Relaxed point defects in Al2Hf (Fd-3m)

Each is one defect in a periodic cell, named by the atoms that it adds and removes. Nearby atoms may have rearranged, and its site needn't be the most stable one. Unless it was free, the lattice is the bulk crystal's, which may come from another functional.

One Hf vacancy (Al32Hf15), relaxed in r2SCAN:
47
Lattice="7.4327 0 -7.4327 -7.4327 -7.4327 0 0 7.4327 -7.4327" pbc="T T T"
Hf -0.929 -0.929 -12.079
Hf 0.941 0.941 -10.232
Hf 4.633 4.633 -10.232
Al 0.001 -1.859 -9.292
Al -1.859 0.001 -9.292
Al 3.727 1.847 -9.267
Al 1.847 3.727 -9.267
Hf -0.929 -4.646 -8.362
Hf -4.646 -0.929 -8.362
Hf 2.788 -0.929 -8.362
Hf -0.929 2.788 -8.362
Al -3.719 -3.719 -7.425
Al -1.859 -1.859 -7.432
Al 0.001 0.001 -7.432
Al 1.861 1.861 -7.425
Hf 0.941 -2.799 -6.492
Hf -2.799 0.941 -6.492
Hf 4.649 0.926 -6.507
Hf 0.926 4.649 -6.507
Al -0.023 -5.586 -5.586
Al -1.865 -3.719 -5.572
Al -3.719 -1.865 -5.572
Al 3.727 -1.835 -5.586
Al -5.586 -0.023 -5.586
Al 1.861 0.007 -5.572
Al 0.007 1.861 -5.572
Al -1.835 3.727 -5.586
Hf -4.645 -4.645 -4.645
Hf -0.929 -0.929 -4.644
Al -3.719 -7.425 -3.719
Al -1.865 -5.572 -3.719
Al -7.425 -3.719 -3.719
Al -0.023 -3.705 -3.705
Al -5.572 -1.865 -3.719
Al 1.847 -1.835 -3.705
Al -3.705 -0.023 -3.705
Al -1.835 1.847 -3.705
Hf -2.784 -2.784 -2.784
Hf 0.926 0.926 -2.784
Al -3.719 -5.572 -1.865
Al -5.572 -3.719 -1.865
Al -0.003 -1.855 -1.855
Al -1.855 -0.003 -1.855
Al -5.586 -5.586 -0.023
Al -3.705 -3.705 -0.023
Al -1.855 -1.855 -0.003
Al -0.003 -0.003 -0.003

One Al vacancy (Al31Hf16), relaxed in r2SCAN:
47
Lattice="7.4327 0 -7.4327 -7.4327 -7.4327 0 0 7.4327 -7.4327" pbc="T T T"
Al 5.683 5.683 -14.782
Hf 2.769 2.769 -12.097
Hf -0.946 -0.946 -12.039
Al 1.863 -1.85 -11.147
Al -1.85 1.863 -11.147
Hf 0.925 0.925 -10.227
Hf 4.639 4.639 -10.227
Al 1.863 -3.715 -9.283
Al 0.003 -1.859 -9.291
Al -1.859 0.003 -9.291
Al -3.715 1.863 -9.283
Al 3.715 1.85 -9.296
Al 1.85 3.715 -9.296
Al 5.683 0.084 -9.182
Al 0.084 5.683 -9.182
Hf -0.946 -4.606 -8.379
Hf -4.606 -0.946 -8.379
Hf 2.794 -0.925 -8.358
Hf -0.925 2.794 -8.358
Al -1.859 -1.859 -7.43
Al 0 0 -7.433
Al 1.859 1.859 -7.435
Al 3.716 3.716 -7.433
Hf 0.925 -2.794 -6.508
Hf -2.794 0.925 -6.508
Hf 4.606 0.946 -6.486
Hf 0.946 4.606 -6.486
Al -0.084 -5.683 -5.683
Al -5.683 -0.084 -5.683
Al -1.85 -3.715 -5.569
Al -3.715 -1.85 -5.569
Al 3.715 -1.863 -5.583
Al 1.859 -0.003 -5.574
Al -0.003 1.859 -5.574
Al -1.863 3.715 -5.583
Hf -4.639 -4.639 -4.639
Hf -0.925 -0.925 -4.639
Al 0 -3.716 -3.716
Al 1.85 -1.863 -3.718
Al -3.716 0 -3.716
Al 3.716 0 -3.716
Al -1.863 1.85 -3.718
Al 0 3.716 -3.716
Hf -2.769 -2.769 -2.769
Hf 0.946 0.946 -2.827
Al -5.683 -5.683 -0.084
Al -3.716 -3.716 0
